Relaxed crystal structures

LaNbO3 (P1), relaxed in r2SCAN:
{"group": "P1", "cell": {"a": 11.919, "b": 8.91, "c": 9.298, "alpha": 85.7, "beta": 92.16, "gamma": 61}, "sites": [["Nb", "1a", 0.083, 0.111, 0], ["Nb", "1a", 0.3323, 0.1167, -0.0085], ["Nb", "1a", 0.5833, 0.1171, -0.0073], ["Nb", "1a", 0.8343, 0.111, 0.0012], ["Nb", "1a", 0.0826, 0.4453, 0.0039], ["Nb", "1a", 0.333, 0.4489, 0.0012], ["Nb", "1a", 0.5838, 0.4504, 0.0017], ["Nb", "1a", 0.8332, 0.4474, 0.004], ["Nb", "1a", 0.0834, 0.7792, -0.0001], ["Nb", "1a", 0.333, 0.7829, -0.0016], ["Nb", "1a", 0.5812, 0.7867, -0.0016], ["Nb", "1a", 0.8314, 0.7828, -0.0021], ["O", "1a", 0.0129, 0.976, 0.1392], ["O", "1a", 0.2632, 0.9848, 0.1347], ["O", "1a", 0.5073, 0.996, 0.1347], ["O", "1a", 0.756, 0.9864, 0.1365], ["O", "1a", 0.0115, 0.3129, 0.1462], ["O", "1a", 0.261, 0.3182, 0.1355], ["O", "1a", 0.5096, 0.3225, 0.1373], ["O", "1a", 0.7624, 0.3165, 0.1449], ["O", "1a", 0.0067, 0.6524, 0.1384], ["O", "1a", 0.2614, 0.6523, 0.1452], ["O", "1a", 0.5102, 0.6578, 0.1331], ["O", "1a", 0.757, 0.6574, 0.1311], ["O", "1a", -0.0108, 0.0167, 0.858], ["O", "1a", 0.2345, 0.0232, 0.853], ["O", "1a", 0.4882, 0.0256, 0.8512], ["O", "1a", 0.7433, 0.0216, 0.854], ["O", "1a", -0.0138, 0.3531, 0.8696], ["O", "1a", 0.2363, 0.3571, 0.8542], ["O", "1a", 0.4916, 0.3603, 0.8608], ["O", "1a", 0.7409, 0.354, 0.8722], ["O", "1a", -0.0092, 0.6799, 0.8654], ["O", "1a", 0.2406, 0.6834, 0.8661], ["O", "1a", 0.489, 0.6924, 0.858], ["O", "1a", 0.7365, 0.6902, 0.8595], ["La", "1a", -0.0471, 0.1389, 0.3494], ["La", "1a", 0.2915, 0.1191, 0.3518], ["La", "1a", 0.6202, 0.1144, 0.352], ["La", "1a", 0.1251, 0.6307, 0.364], ["La", "1a", 0.4461, 0.6178, 0.3651], ["La", "1a", 0.7965, 0.619, 0.3809], ["La", "1a", 0.0738, 0.333, 0.6417], ["La", "1a", 0.392, 0.3249, 0.6427], ["La", "1a", 0.7226, 0.3311, 0.627], ["La", "1a", 0.2216, 0.8506, 0.6403], ["La", "1a", 0.5585, 0.8312, 0.6439], ["La", "1a", 0.8908, 0.8538, 0.6409], ["O", "1a", 0.1328, 0.1144, 0.4881], ["O", "1a", 0.4667, 0.0951, 0.4963], ["O", "1a", 0.7954, 0.1112, 0.4779], ["O", "1a", -0.0274, 0.6084, 0.5115], ["O", "1a", 0.2975, 0.6029, 0.5175], ["O", "1a", 0.6309, 0.5993, 0.4928], ["O", "1a", 0.2188, 0.3569, 0.4884], ["O", "1a", 0.544, 0.3478, 0.497], ["O", "1a", 0.887, 0.3545, 0.518], ["O", "1a", 0.0473, 0.8684, 0.4983], ["O", "1a", 0.3814, 0.8496, 0.5014], ["O", "1a", 0.7186, 0.8516, 0.5125]]}

LaNbO3 (Pma2), relaxed in r2SCAN:
{"group": "Pma2", "cell": {"a": 5.836, "b": 9.153, "c": 5.305}, "sites": [["Nb", "2c", 0.25, -0.0039, 0.333], ["Nb", "2a", 0, 0, 0.8313], ["O", "2c", 0.25, 0.1356, -0.0012], ["O", "2c", 0.25, 0.8595, 0.0005], ["O", "4d", 0.0033, 0.143, 0.4984], ["La", "2c", 0.25, 0.3606, 0.2414], ["La", "2c", 0.25, 0.6431, 0.7292], ["O", "2b", 0, 0.5, 0.9848], ["O", "2b", 0, 0.5, 0.4863]]}

LaNbO3 (Pca21), relaxed in r2SCAN:
{"group": "Pca2_1", "cell": {"a": 5.837, "b": 9.159, "c": 5.305}, "sites": [["Nb", "4a", 0.1242, -0.0031, 0.333], ["O", "4a", 0.1318, 0.1386, 0.0004], ["O", "4a", 0.1263, 0.8578, -0.0002], ["La", "4a", -0.0023, 0.3589, 0.2371], ["O", "4a", 0.2592, 0.4982, 0.9871]]}

LaNbO3 (P-1), relaxed in r2SCAN:
{"group": "P-1", "cell": {"a": 5.838, "b": 5.392, "c": 9.253, "alpha": 82.9, "beta": 81.16, "gamma": 90.02}, "sites": [["Nb", "2i", 0.1255, 0.2121, -0.0016], ["Nb", "2i", 0.6237, 0.2141, 0.0037], ["O", "2i", 0.3325, 0.0616, 0.161], ["O", "2i", 0.8381, 0.0642, 0.1619], ["O", "2i", 0.0993, 0.5527, 0.1147], ["O", "2i", 0.5941, 0.5579, 0.1195], ["La", "2i", 0.0348, 0.2746, 0.3595], ["La", "2i", 0.5339, 0.7853, 0.3576], ["O", "2i", 0.2511, 0.0003, 0.5], ["O", "2i", 0.2502, 0.5003, 0.5005]]}

LaNbO3 (Pbca), relaxed in r2SCAN:
{"group": "Pbca", "cell": {"a": 18.321, "b": 5.834, "c": 5.306}, "sites": [["Nb", "8c", 0.2516, 0.1242, 0.3468], ["O", "8c", 0.1808, 0.1318, 0.0143], ["O", "8c", 0.3211, 0.1262, 0.0137], ["La", "8c", 0.0705, 0.9978, 0.2502], ["O", "8c", 0.0008, 0.2499, -0.006]]}

LaNbO3 (P-3), relaxed in r2SCAN:
{"group": "P-3", "cell": {"a": 7.83, "c": 19.487}, "sites": [["La", "2d", "1/3", "2/3", 0.9978], ["O", "2c", 0, 0, 0.0942], ["O", "6g", 0.4333, 0.1459, 0.0916], ["O", "6g", 0.5631, 0.8525, 0.0923], ["Nb", "2d", "1/3", "2/3", 0.1608], ["Nb", "6g", 0.7651, 0.8116, 0.1554], ["Nb", "6g", 0.9068, 0.5253, 0.1581], ["O", "2c", 0, 0, 0.2226], ["O", "6g", 0.4211, 0.1382, 0.2252], ["O", "6g", 0.575, 0.8585, 0.2231], ["La", "2d", "2/3", "1/3", 0.3135], ["La", "6g", 0.1518, 0.3306, 0.3373], ["O", "2c", 0, 0, 0.37], ["O", "6g", 0.5196, 0.0205, 0.3662], ["O", "6g", 0.1732, 0.3515, 0.4577], ["La", "1b", 0, 0, 0.5], ["La", "3f", 0.5, 0, 0.5]]}

LaNbO3 (P21), relaxed in r2SCAN:
{"group": "P2_1", "cell": {"a": 5.844, "b": 5.297, "c": 9.229, "beta": 98.77}, "sites": [["La", "2a", 0.0338, 0, 0.1393], ["La", "2a", 0.4661, 0.0361, 0.8571], ["Nb", "2a", 0.1249, 0.9239, 0.5016], ["Nb", "2a", 0.3755, 0.4255, 0.5029], ["O", "2a", 0.0951, 0.2566, 0.3645], ["O", "2a", 0.1584, 0.2604, 0.646], ["O", "2a", 0.2474, 0.7682, 0.9875], ["O", "2a", 0.2544, 0.2682, 0.0121], ["O", "2a", 0.3377, 0.7587, 0.3559], ["O", "2a", 0.4104, 0.7569, 0.6384]]}

LaNbO3 (P21), relaxed in r2SCAN+rVV10:
{"group": "P2_1", "cell": {"a": 5.829, "b": 5.28, "c": 9.198, "beta": 98.82}, "sites": [["La", "2a", 0.0341, 0, 0.1396], ["La", "2a", 0.4659, 0.0384, 0.8567], ["Nb", "2a", 0.1249, 0.9254, 0.5017], ["Nb", "2a", 0.3755, 0.4267, 0.5029], ["O", "2a", 0.0949, 0.2586, 0.364], ["O", "2a", 0.1585, 0.2616, 0.6465], ["O", "2a", 0.2473, 0.7693, 0.9865], ["O", "2a", 0.2547, 0.2693, 0.013], ["O", "2a", 0.3372, 0.7598, 0.3554], ["O", "2a", 0.4107, 0.7572, 0.639]]}
